Relaxed crystal structures

NaBa3NbO6 (R-3c), relaxed in r2SCAN:
{"group": "R-3c", "cell": {"a": 10.29, "c": 11.934}, "sites": [["Na", "6a", 0, 0, 0.25], ["Ba", "18e", 0.3525, 0, 0.25], ["Nb", "6b", 0, 0, 0], ["O", "36f", 0.0204, 0.1688, 0.4019]]}
